Relaxed surfaces of TaSc7Hf2N10 (P2/m)

Miller indices refer to the conventional cell with roughly a = 7.1 Å, b = 4.5 Å, c = 7.1 Å, beta = 90.1°. A slab's termination, or an adsorbate's site, needn't be the most stable one. Unless it was free, the lattice is the bulk crystal's, which may come from another functional.

A (010) slab (6 Hf, 30 N, 21 Sc and 3 Ta atoms), relaxed in r2SCAN with the first 20 atoms held:
60
Lattice="7.0832 0 0 0.0035 7.0961 0 0 0 26.1727" pbc="T T F"
N 0 0 11.969
Sc 2.091 0.722 11.969
N 4.255 1.417 11.969
Sc 6.391 2.138 11.969
N 1.409 2.834 11.969
Sc 3.543 3.548 11.969
N 5.678 4.263 11.969
Sc 0.696 4.958 11.969
N 2.832 5.679 11.969
Sc 4.995 6.374 11.969
Ta 0 0 14.204
N 2.11 0.697 14.204
Hf 4.241 1.431 14.204
N 6.357 2.083 14.204
Sc 1.397 2.84 14.204
N 3.543 3.548 14.204
Sc 5.69 4.256 14.204
N 0.73 5.013 14.204
Hf 2.845 5.665 14.204
N 4.977 6.4 14.204
Sc 2.113 0.724 7.542
N 4.255 1.418 7.54
Sc 6.381 2.147 7.538
N 1.415 2.833 7.491
Sc 3.543 3.548 7.524
N 5.672 4.263 7.491
Sc 0.706 4.95 7.538
N 2.832 5.679 7.54
Sc 4.974 6.372 7.542
N 0 0 7.594
Ta 0 0 9.738
N 2.103 0.696 9.71
Hf 4.245 1.429 9.735
N 6.364 2.085 9.705
Sc 1.397 2.837 9.735
N 3.543 3.548 9.699
Sc 5.69 4.259 9.735
N 0.722 5.011 9.705
Hf 2.842 5.667 9.735
N 4.983 6.4 9.71
N 0 0 16.411
Sc 2.096 0.733 16.42
Sc 6.396 2.154 16.418
Sc 3.543 3.548 16.428
Sc 0.691 4.942 16.418
Sc 4.991 6.363 16.42
N 4.251 1.422 16.479
N 1.411 2.838 16.478
N 5.676 4.258 16.478
N 2.836 5.674 16.479
Ta 0 0 18.441
Hf 4.26 1.426 18.569
Sc 1.402 2.824 18.627
Sc 5.685 4.272 18.627
Hf 2.827 5.67 18.569
N 2.092 0.679 18.693
N 6.36 2.043 18.7
N 3.543 3.548 18.707
N 0.726 5.054 18.7
N 4.995 6.417 18.693

A (10-2) slab (8 Hf, 40 N, 28 Sc and 4 Ta atoms), relaxed in r2SCAN with the first 29 atoms held:
80
Lattice="4.4691 0 0 0 15.8585 0 0 0 27.3687" pbc="T T F"
Sc 2.235 7.287 11.339
N 2.235 5.068 11.648
Sc 0 5.079 11.656
N 0 2.842 11.974
Sc 2.235 2.874 11.98
Hf 0 0.612 12.269
N 2.235 0.631 12.275
N 0 14.264 12.589
Sc 2.235 14.264 12.589
N 2.235 12.039 12.903
Hf 0 12.058 12.909
N 0 9.828 13.204
Sc 2.235 9.796 13.198
Sc 0 7.592 13.522
N 2.235 7.603 13.53
Sc 2.235 5.383 13.839
N 0 5.349 13.895
Ta 0 3.161 14.174
N 2.235 3.161 14.174
Sc 2.235 0.938 14.509
N 0 0.972 14.453
Sc 0 14.588 14.826
N 2.235 14.577 14.818
N 0 12.352 15.144
Sc 2.235 12.383 15.149
Hf 0 10.121 15.439
N 2.235 10.14 15.444
N 0 7.915 15.759
Sc 2.235 7.915 15.759
Sc 2.235 1.902 7.535
N 0 1.919 7.553
N 2.235 15.755 7.88
N 0 13.652 8.128
Ta 0 15.754 8.081
Sc 2.235 13.583 8.219
Sc 0 11.405 8.525
N 2.235 11.39 8.478
N 0 9.175 8.814
Sc 2.235 9.243 8.845
N 2.235 6.995 9.094
Hf 0 7.021 9.199
N 0 4.811 9.401
Sc 2.235 4.846 9.502
Hf 0 2.646 9.617
N 2.235 2.566 9.598
N 0 0.29 10.055
Sc 2.235 0.252 10.083
Sc 0 13.87 10.403
N 2.235 13.92 10.357
N 0 11.689 10.7
Sc 2.235 11.717 10.679
Ta 0 9.548 11.016
N 2.235 9.507 10.987
N 0 7.322 11.248
Hf 0 5.694 16.029
N 2.235 5.686 16.087
Sc 2.235 3.449 16.341
N 0 3.483 16.404
Sc 0 1.252 16.652
N 2.235 1.264 16.709
Sc 2.235 14.894 16.974
N 0 14.891 17.063
Ta 0 12.663 17.317
N 2.235 12.678 17.346
N 0 10.442 17.71
Sc 2.235 10.375 17.828
N 2.235 8.145 17.945
Sc 0 8.164 17.92
Sc 2.235 6.012 18.245
N 0 5.954 18.26
Hf 0 3.755 18.479
N 2.235 3.784 18.615
Sc 2.235 1.574 18.848
N 0 1.587 18.935
Hf 0 15.235 19.114
N 2.235 15.262 19.221
Sc 2.235 13.043 19.475
N 0 13.084 19.525
Sc 0 11.039 19.844
N 2.235 10.992 19.879
